Relaxed structures from a DFT study of interstitial Mg at the threading edge (a-type) dislocation in GaN (P63mc)

They can include metastable forms and reference structures, such as a clean host or a free molecule. Learned potentials proposed many of the starting structures, and made any amorphous part.

The defect in the dipole's cell (Ga340MgN340, charge -2), relaxed in r2SCAN:
681
Lattice="27.1054 0 -0.0001 1.511 27.6512 -0.0001 0 0 10.3674" pbc="T T T"
Ga 19.527 1.502 0.003
Ga 22.865 1.583 0.001
Ga 12.821 1.765 -0.001
Ga 26.264 1.769 0.001
Ga 2.566 1.951 0
Ga 21.162 4.259 0
Ga 4.126 4.741 0.001
Ga 7.87 4.752 0.001
Ga 27.19 10.043 0
Ga 11.898 10.108 0
Ga 4.452 13.252 -0.001
Ga 7.514 13.27 0
Ga 2.903 15.959 0
Ga 5.97 16.039 0.001
Ga 9.04 15.995 0.001
Ga 4.396 18.785 0.001
Ga 7.502 18.803 0.001
Ga 26.714 21.359 -0.001
Ga 2.741 21.496 0
Ga 5.912 21.559 0
Ga 17.312 23.906 0.001
Ga 24.74 23.959 0.001
Ga 28.045 24.132 -0.001
Ga 19.366 26.37 0.005
Ga 22.742 26.431 0.005
Ga 15.916 26.664 0.001
Ga 26.188 26.693 0.004
Ga 2.474 26.866 0.001
Ga 21.314 23.429 0.09
N 17.98 9.809 1.943
N 21.076 9.781 1.942
N 14.909 9.936 1.946
N 24.166 9.862 1.943
N 11.879 10.122 1.945
N 27.208 10.054 1.943
N 3.036 10.37 1.925
N 8.943 10.402 1.925
N 5.989 10.64 1.902
N 19.524 12.564 1.928
N 22.57 12.591 1.929
N 16.498 12.688 1.936
N 25.579 12.777 1.936
N 13.502 12.887 1.941
N 1.437 13.058 1.936
N 10.529 13.113 1.937
N 4.438 13.28 1.93
N 7.525 13.298 1.931
N 21.035 15.304 1.898
N 18.034 15.418 1.92
N 24.024 15.482 1.923
N 15.061 15.649 1.933
N 26.982 15.773 1.935
N 12.072 15.855 1.938
N 2.892 15.977 1.938
N 9.05 16.012 1.939
N 5.97 16.053 1.94
N 19.568 18.087 1.888
N 22.482 18.14 1.892
N 16.64 18.393 1.92
N 25.39 18.493 1.924
N 13.644 18.598 1.934
N 1.309 18.687 1.939
N 10.598 18.742 1.941
N 4.394 18.792 1.944
N 7.504 18.81 1.945
N 18.434 21.069 1.913
N 23.567 21.182 1.939
N 15.385 21.291 1.941
N 12.251 21.446 1.946
N 17.333 23.914 1.936
N 19.531 1.504 1.97
N 16.202 1.561 1.966
N 22.881 1.581 1.967
N 26.273 1.745 1.965
N 12.809 1.752 1.964
N 2.574 1.928 1.967
N 9.416 1.935 1.966
N 5.997 2.102 1.973
N 17.89 4.261 1.962
N 21.167 4.254 1.962
N 24.479 4.341 1.962
N 14.598 4.354 1.962
N 0.738 4.507 1.964
N 11.245 4.532 1.964
N 4.172 4.717 1.972
N 7.82 4.729 1.973
N 19.527 7.002 1.954
N 22.731 7.03 1.954
N 16.331 7.06 1.954
N 25.954 7.149 1.955
N 13.129 7.195 1.956
N 2.093 7.365 1.953
N 9.895 7.402 1.954
N 5.212 7.793 1.953
N 6.781 7.8 1.954
N 26.662 21.349 1.952
N 2.726 21.489 1.952
N 9.089 21.538 1.95
N 5.909 21.554 1.952
N 21.275 23.684 2.026
N 24.693 23.925 1.97
N 14.046 24.074 1.954
N 28.03 24.104 1.959
N 4.23 24.241 1.958
N 10.766 24.224 1.955
N 7.502 24.282 1.957
N 19.363 26.399 1.978
N 22.779 26.476 1.975
N 15.898 26.657 1.962
N 26.196 26.661 1.967
N 2.477 26.838 1.963
N 12.526 26.83 1.959
N 5.842 26.987 1.964
N 9.17 26.984 1.963
Ga 19.827 19.936 2.418
Ga 22.166 19.986 2.417
Mg 19.165 22.93 2.483
Ga 17.86 0.609 2.589
Ga 21.217 0.658 2.596
Ga 14.467 0.82 2.594
Ga 24.608 0.835 2.597
Ga 0.904 1.016 2.595
Ga 11.081 1.007 2.592
Ga 4.316 1.185 2.591
Ga 7.68 1.183 2.59
Ga 19.525 3.348 2.594
Ga 16.231 3.405 2.592
Ga 22.837 3.417 2.594
Ga 12.887 3.581 2.593
Ga 26.192 3.575 2.595
Ga 2.488 3.763 2.598
Ga 9.503 3.77 2.597
Ga 5.999 3.975 2.598
Ga 17.916 6.102 2.592
Ga 21.135 6.094 2.593
Ga 14.697 6.196 2.591
Ga 24.372 6.177 2.592
Ga 0.527 6.339 2.592
Ga 11.456 6.367 2.592
Ga 3.817 6.534 2.594
Ga 8.179 6.549 2.594
Ga 19.522 8.842 2.592
Ga 16.409 8.902 2.593
Ga 22.646 8.868 2.592
Ga 13.329 9.038 2.595
Ga 25.751 8.984 2.595
Ga 1.696 9.188 2.598
Ga 10.293 9.231 2.597
Ga 4.61 9.547 2.592
Ga 7.378 9.56 2.591
Ga 17.982 11.646 2.587
Ga 21.055 11.615 2.586
Ga 24.124 11.698 2.589
Ga 14.946 11.781 2.591
Ga 27.146 11.897 2.591
Ga 11.944 11.974 2.591
Ga 3.005 12.19 2.593
Ga 8.971 12.223 2.593
Ga 5.987 12.395 2.594
Ga 19.511 14.39 2.574
Ga 22.569 14.415 2.576
Ga 16.492 14.528 2.583
Ga 25.578 14.614 2.585
Ga 13.511 14.739 2.587
Ga 1.439 14.891 2.59
Ga 10.521 14.947 2.591
Ga 4.447 15.085 2.594
Ga 7.504 15.103 2.595
Ga 21.035 17.104 2.556
Ga 18.037 17.251 2.564
Ga 24.015 17.313 2.57
Ga 15.094 17.502 2.579
Ga 26.951 17.614 2.584
Ga 12.089 17.697 2.587
Ga 2.874 17.801 2.592
Ga 9.04 17.838 2.592
Ga 5.954 17.875 2.593
Ga 16.884 20.235 2.582
Ga 25.154 20.315 2.596
Ga 13.79 20.438 2.582
Ga 1.172 20.513 2.592
Ga 4.332 20.621 2.592
Ga 7.499 20.64 2.591
Ga 10.655 20.575 2.588
Ga 23.019 22.969 2.597
Ga 15.694 23.122 2.566
Ga 26.398 23.168 2.588
Ga 2.605 23.318 2.589
Ga 12.385 23.278 2.583
Ga 5.876 23.388 2.589
Ga 9.127 23.373 2.588
Ga 21.107 25.507 2.602
Ga 17.558 25.682 2.581
Ga 24.526 25.741 2.595
Ga 14.181 25.896 2.583
Ga 27.924 25.927 2.593
Ga 4.187 26.076 2.59
Ga 7.507 26.122 2.589
Ga 10.823 26.06 2.587
N 20.229 19.88 4.439
N 21.822 19.902 4.435
N 17.919 6.11 4.547
N 21.131 6.103 4.547
N 14.719 6.2 4.545
N 24.349 6.182 4.545
N 0.446 6.33 4.542
N 11.538 6.356 4.542
N 3.559 6.494 4.522
N 8.439 6.508 4.523
N 19.519 8.835 4.537
N 16.409 8.892 4.537
N 22.642 8.861 4.536
N 13.345 9.024 4.537
N 25.737 8.972 4.535
N 1.658 9.168 4.532
N 10.333 9.209 4.534
N 4.537 9.533 4.503
N 7.452 9.545 4.504
N 17.972 11.626 4.527
N 21.055 11.597 4.526
N 24.134 11.678 4.528
N 14.939 11.765 4.532
N 27.152 11.881 4.532
N 11.939 11.955 4.535
N 3.002 12.184 4.523
N 8.976 12.217 4.525
N 5.987 12.358 4.513
N 19.501 14.356 4.509
N 22.583 14.383 4.51
N 16.488 14.515 4.521
N 25.587 14.6 4.523
N 13.503 14.72 4.531
N 1.447 14.878 4.528
N 10.512 14.934 4.531
N 4.454 15.067 4.528
N 7.496 15.084 4.528
N 21.037 17.034 4.475
N 18.072 17.246 4.495
N 23.994 17.304 4.5
N 15.116 17.49 4.524
N 26.939 17.6 4.527
N 12.093 17.682 4.533
N 2.87 17.79 4.534
N 9.036 17.826 4.535
N 5.951 17.866 4.535
N 17.064 20.23 4.535
N 24.995 20.298 4.543
N 13.845 20.427 4.537
N 1.12 20.508 4.544
N 4.315 20.62 4.544
N 7.497 20.639 4.543
N 10.669 20.57 4.541
N 15.728 23.121 4.539
N 2.594 23.329 4.55
N 12.398 23.285 4.545
N 5.873 23.397 4.548
N 9.129 23.381 4.547
N 14.185 25.921 4.549
N 17.854 0.669 4.561
N 21.214 0.685 4.567
N 14.468 0.847 4.558
N 24.606 0.861 4.56
N 0.902 1.043 4.558
N 11.08 1.032 4.556
N 4.32 1.217 4.561
N 7.674 1.213 4.561
N 16.227 3.432 4.555
N 19.527 3.375 4.556
N 22.836 3.437 4.556
N 12.893 3.598 4.554
N 26.184 3.594 4.555
N 2.475 3.777 4.561
N 9.515 3.782 4.561
N 5.998 4.035 4.573
N 19.2 22.955 4.614
N 22.943 22.962 4.572
N 26.367 23.173 4.55
N 21.056 25.571 4.587
N 17.589 25.741 4.553
N 24.508 25.764 4.562
N 27.918 25.95 4.556
N 4.188 26.1 4.555
N 7.506 26.14 4.553
N 10.819 26.081 4.552
Ga 4.885 7.711 5.088
Ga 7.111 7.721 5.089
Ga 19.637 18.127 5.145
Ga 22.411 18.152 5.148
Ga 18.817 21.141 5.148
Ga 19.528 1.52 5.185
Ga 16.201 1.58 5.184
Ga 22.867 1.59 5.188
Ga 12.824 1.758 5.183
Ga 26.258 1.76 5.185
Ga 2.563 1.945 5.184
Ga 9.429 1.946 5.182
Ga 5.999 2.128 5.18
Ga 17.891 4.269 5.183
Ga 21.164 4.264 5.183
Ga 14.606 4.364 5.18
Ga 24.465 4.351 5.182
Ga 0.713 4.515 5.179
Ga 11.271 4.535 5.178
Ga 4.125 4.739 5.185
Ga 7.871 4.75 5.185
Ga 19.525 7.003 5.182
Ga 22.717 7.032 5.181
Ga 16.343 7.06 5.181
Ga 25.906 7.149 5.18
Ga 13.177 7.192 5.179
Ga 1.944 7.355 5.181
Ga 10.047 7.389 5.181
Ga 17.978 9.803 5.182
Ga 21.072 9.777 5.181
Ga 14.916 9.929 5.182
Ga 24.159 9.857 5.183
Ga 27.189 10.048 5.184
Ga 11.899 10.112 5.184
Ga 3.011 10.371 5.18
Ga 8.97 10.401 5.181
Ga 5.99 10.565 5.17
Ga 19.518 12.555 5.177
Ga 22.574 12.582 5.178
Ga 16.496 12.688 5.177
Ga 25.581 12.773 5.179
Ga 13.5 12.877 5.18
Ga 1.441 13.053 5.182
Ga 10.526 13.105 5.183
Ga 4.45 13.255 5.183
Ga 7.514 13.272 5.184
Ga 21.033 15.284 5.173
Ga 18.048 15.432 5.167
Ga 24.013 15.486 5.17
Ga 15.068 15.649 5.175
Ga 12.072 15.844 5.181
Ga 26.981 15.765 5.179
Ga 2.897 15.963 5.184
Ga 5.968 16.042 5.185
Ga 9.043 15.998 5.185
Ga 16.707 18.407 5.169
Ga 25.342 18.477 5.181
Ga 13.678 18.589 5.177
Ga 1.285 18.676 5.184
Ga 10.609 18.733 5.183
Ga 4.384 18.786 5.185
Ga 7.503 18.804 5.185
Ga 23.248 21.143 5.168
Ga 15.526 21.284 5.159
Ga 26.548 21.338 5.174
Ga 12.305 21.441 5.175
Ga 2.684 21.489 5.181
Ga 9.104 21.537 5.181
Ga 5.9 21.555 5.182
Ga 21.013 23.665 5.215
Ga 17.518 23.874 5.156
Ga 24.599 23.913 5.182
Ga 14.116 24.071 5.168
Ga 27.99 24.109 5.182
Ga 10.79 24.229 5.178
Ga 4.218 24.25 5.182
Ga 7.506 24.289 5.181
Ga 19.355 26.448 5.189
Ga 22.734 26.467 5.201
Ga 15.935 26.644 5.18
Ga 26.165 26.668 5.187
Ga 12.547 26.837 5.179
Ga 2.462 26.853 5.184
Ga 5.843 27.004 5.182
Ga 9.174 26.998 5.18
N 12.813 1.744 7.147
N 26.269 1.74 7.148
N 2.572 1.927 7.15
N 9.417 1.933 7.149
N 17.891 4.259 7.146
N 21.166 4.251 7.146
N 24.475 4.336 7.147
N 14.598 4.353 7.146
N 0.736 4.505 7.148
N 11.247 4.53 7.148
N 19.527 7.001 7.138
N 22.731 7.029 7.138
N 16.331 7.06 7.138
N 25.952 7.147 7.139
N 13.129 7.195 7.14
N 2.092 7.364 7.136
N 9.896 7.401 7.137
N 5.212 7.793 7.136
N 6.781 7.8 7.137
N 17.98 9.81 7.127
N 21.076 9.781 7.126
N 14.909 9.936 7.129
N 24.165 9.863 7.127
N 11.88 10.123 7.128
N 27.208 10.053 7.126
N 3.036 10.37 7.108
N 8.944 10.402 7.109
N 5.989 10.64 7.086
N 19.524 12.566 7.113
N 22.569 12.593 7.114
N 16.5 12.691 7.118
N 25.579 12.777 7.118
N 13.503 12.889 7.124
N 1.437 13.058 7.119
N 10.53 13.114 7.121
N 4.438 13.281 7.114
N 7.526 13.298 7.114
N 21.033 15.312 7.095
N 18.036 15.423 7.098
N 24.023 15.482 7.101
N 15.064 15.656 7.116
N 26.982 15.773 7.118
N 12.074 15.856 7.122
N 2.891 15.977 7.121
N 9.051 16.013 7.123
N 5.97 16.054 7.123
N 19.56 18.12 7.057
N 22.487 18.154 7.06
N 16.652 18.403 7.101
N 25.389 18.488 7.112
N 13.651 18.599 7.117
N 1.307 18.686 7.122
N 10.601 18.743 7.124
N 4.393 18.792 7.127
N 7.505 18.81 7.127
N 18.519 21.093 7.064
N 23.508 21.15 7.084
N 15.407 21.293 7.099
N 26.648 21.349 7.112
N 12.261 21.446 7.122
N 2.72 21.489 7.128
N 9.092 21.538 7.13
N 5.909 21.554 7.132
N 17.397 23.884 7.114
N 24.661 23.909 7.133
N 14.064 24.072 7.124
N 28.02 24.1 7.137
N 4.227 24.239 7.139
N 10.772 24.222 7.135
N 7.504 24.281 7.139
N 15.91 26.635 7.142
N 26.187 26.65 7.149
N 2.474 26.835 7.145
N 12.53 26.825 7.142
N 5.842 26.986 7.147
N 9.171 26.983 7.146
N 19.529 1.499 7.153
N 16.203 1.558 7.153
N 22.871 1.567 7.154
N 5.997 2.101 7.156
N 4.172 4.716 7.156
N 7.82 4.728 7.156
N 21.108 23.584 7.19
N 19.354 26.403 7.166
N 22.749 26.434 7.171
Ga 21.031 17.129 7.73
Ga 19.867 19.94 7.747
Ga 16.891 20.239 7.735
Ga 25.144 20.317 7.745
Ga 17.863 0.608 7.786
Ga 21.204 0.633 7.783
Ga 14.47 0.809 7.775
Ga 24.604 0.827 7.778
Ga 0.903 1.014 7.777
Ga 11.081 1.005 7.775
Ga 4.315 1.185 7.774
Ga 7.68 1.182 7.773
Ga 19.526 3.343 7.779
Ga 16.231 3.402 7.778
Ga 22.833 3.408 7.778
Ga 12.889 3.577 7.776
Ga 26.19 3.571 7.778
Ga 2.487 3.761 7.781
Ga 9.503 3.769 7.78
Ga 5.999 3.975 7.78
Ga 17.916 6.1 7.776
Ga 21.135 6.092 7.776
Ga 14.698 6.195 7.776
Ga 24.371 6.174 7.776
Ga 0.526 6.337 7.776
Ga 11.457 6.366 7.775
Ga 3.816 6.534 7.777
Ga 8.179 6.548 7.778
Ga 19.522 8.841 7.775
Ga 16.409 8.902 7.777
Ga 22.646 8.868 7.776
Ga 13.33 9.038 7.778
Ga 25.751 8.984 7.779
Ga 1.696 9.187 7.781
Ga 10.294 9.231 7.781
Ga 4.61 9.547 7.775
Ga 7.378 9.56 7.775
Ga 17.982 11.647 7.771
Ga 21.055 11.616 7.77
Ga 24.124 11.699 7.773
Ga 14.947 11.782 7.773
Ga 27.145 11.897 7.774
Ga 11.945 11.975 7.775
Ga 3.005 12.19 7.776
Ga 8.971 12.224 7.776
Ga 5.987 12.395 7.777
Ga 19.508 14.393 7.762
Ga 22.57 14.419 7.763
Ga 16.494 14.531 7.764
Ga 25.577 14.614 7.767
Ga 13.513 14.741 7.77
Ga 1.439 14.89 7.774
Ga 10.522 14.948 7.774
Ga 4.447 15.085 7.778
Ga 7.504 15.103 7.778
Ga 18.046 17.256 7.751
Ga 24.009 17.312 7.756
Ga 15.099 17.507 7.764
Ga 26.953 17.613 7.772
Ga 12.092 17.698 7.771
Ga 2.874 17.802 7.776
Ga 9.041 17.838 7.775
Ga 5.954 17.876 7.776
Ga 22.162 19.973 7.752
Ga 13.797 20.44 7.755
Ga 1.165 20.515 7.763
Ga 4.33 20.622 7.77
Ga 7.5 20.641 7.771
Ga 10.659 20.577 7.767
Ga 18.946 22.844 7.827
Ga 23.015 22.924 7.772
Ga 15.674 23.11 7.756
Ga 26.391 23.162 7.763
Ga 2.603 23.317 7.768
Ga 12.388 23.277 7.761
Ga 5.876 23.387 7.77
Ga 9.129 23.372 7.768
Ga 21.056 25.442 7.81
Ga 17.571 25.689 7.775
Ga 24.517 25.724 7.779
Ga 14.181 25.894 7.768
Ga 27.921 25.924 7.773
Ga 4.186 26.075 7.772
Ga 7.508 26.121 7.771
Ga 10.824 26.059 7.769
N 21.21 0.662 9.749
N 14.461 0.857 9.737
N 24.614 0.877 9.74
N 11.075 1.042 9.738
N 0.907 1.053 9.741
N 4.321 1.222 9.744
N 7.672 1.219 9.743
N 16.232 3.421 9.74
N 19.526 3.362 9.741
N 22.833 3.432 9.739
N 12.892 3.602 9.737
N 26.186 3.6 9.737
N 2.476 3.781 9.744
N 9.513 3.786 9.744
N 17.92 6.106 9.73
N 21.13 6.099 9.73
N 14.721 6.196 9.729
N 24.347 6.181 9.729
N 0.446 6.332 9.725
N 11.538 6.356 9.725
N 3.56 6.495 9.705
N 8.439 6.508 9.706
N 19.52 8.834 9.72
N 16.411 8.89 9.721
N 22.64 8.86 9.72
N 13.344 9.02 9.72
N 25.735 8.971 9.719
N 1.659 9.166 9.716
N 10.332 9.208 9.717
N 4.538 9.531 9.687
N 7.452 9.544 9.687
N 17.974 11.627 9.712
N 21.055 11.599 9.71
N 24.131 11.68 9.712
N 14.934 11.755 9.715
N 11.934 11.949 9.718
N 27.157 11.873 9.714
N 3.005 12.18 9.707
N 8.974 12.214 9.708
N 5.988 12.356 9.696
N 19.502 14.366 9.695
N 22.581 14.394 9.696
N 16.47 14.493 9.703
N 25.603 14.581 9.705
N 13.488 14.706 9.713
N 1.458 14.868 9.711
N 10.505 14.928 9.714
N 4.458 15.062 9.711
N 7.495 15.08 9.711
N 21.034 17.097 9.657
N 18.008 17.201 9.679
N 24.05 17.264 9.685
N 15.061 17.459 9.705
N 26.982 17.581 9.711
N 12.066 17.671 9.714
N 2.891 17.782 9.716
N 9.027 17.82 9.717
N 5.955 17.861 9.718
N 19.571 19.864 9.683
N 22.466 19.903 9.693
N 16.724 20.185 9.672
N 25.292 20.293 9.691
N 13.722 20.417 9.709
N 1.224 20.505 9.716
N 4.348 20.617 9.723
N 7.493 20.637 9.723
N 10.628 20.567 9.719
N 18.719 22.848 9.705
N 23.251 22.96 9.71
N 15.57 23.124 9.712
N 26.469 23.187 9.73
N 2.629 23.336 9.731
N 12.345 23.291 9.724
N 5.879 23.4 9.731
N 9.114 23.384 9.729
N 17.551 25.755 9.733
N 24.55 25.792 9.743
N 14.162 25.937 9.733
N 27.937 25.968 9.737
N 4.195 26.108 9.738
N 7.505 26.145 9.736
N 10.809 26.09 9.735
N 17.864 0.626 9.754
N 5.998 4.039 9.756
N 21.082 25.433 9.78
Ga 4.885 7.71 10.272
Ga 7.111 7.721 10.273
Ga 21.033 15.32 10.34
Ga 19.556 18.106 10.336
Ga 22.483 18.141 10.338
Ga 16.636 18.378 10.346
Ga 25.394 18.469 10.349
Ga 23.695 21.168 10.346
Ga 16.208 1.562 10.366
Ga 9.426 1.952 10.366
Ga 5.999 2.133 10.364
Ga 17.892 4.263 10.366
Ga 24.464 4.349 10.365
Ga 14.609 4.358 10.364
Ga 0.714 4.518 10.363
Ga 11.27 4.537 10.362
Ga 19.525 7.002 10.365
Ga 22.715 7.031 10.365
Ga 16.345 7.057 10.364
Ga 25.905 7.148 10.363
Ga 13.177 7.188 10.363
Ga 1.944 7.355 10.365
Ga 10.047 7.389 10.364
Ga 17.979 9.803 10.365
Ga 21.072 9.778 10.365
Ga 14.914 9.923 10.366
Ga 24.157 9.857 10.366
Ga 3.012 10.368 10.364
Ga 8.97 10.4 10.364
Ga 5.99 10.564 10.353
Ga 19.52 12.561 10.359
Ga 22.571 12.588 10.36
Ga 16.49 12.675 10.362
Ga 25.587 12.762 10.364
Ga 13.495 12.869 10.363
Ga 1.444 13.047 10.365
Ga 10.524 13.102 10.366
Ga 18.024 15.409 10.353
Ga 24.035 15.468 10.356
Ga 15.051 15.63 10.357
Ga 12.064 15.838 10.364
Ga 26.993 15.754 10.361
Ga 13.641 18.582 10.358
Ga 1.314 18.673 10.365
Ga 10.593 18.731 10.366
Ga 20.987 20.962 10.351
Ga 18.296 21.094 10.353
Ga 15.336 21.295 10.355
Ga 12.235 21.448 10.361
Ga 9.085 21.541 10.366
Ga 14.034 24.093 10.363
Ga 10.763 24.239 10.363
Ga 4.235 24.26 10.366
Ga 7.503 24.296 10.365
Ga 12.533 26.851 10.364
Ga 5.846 27.011 10.365
Ga 9.17 27.005 10.364
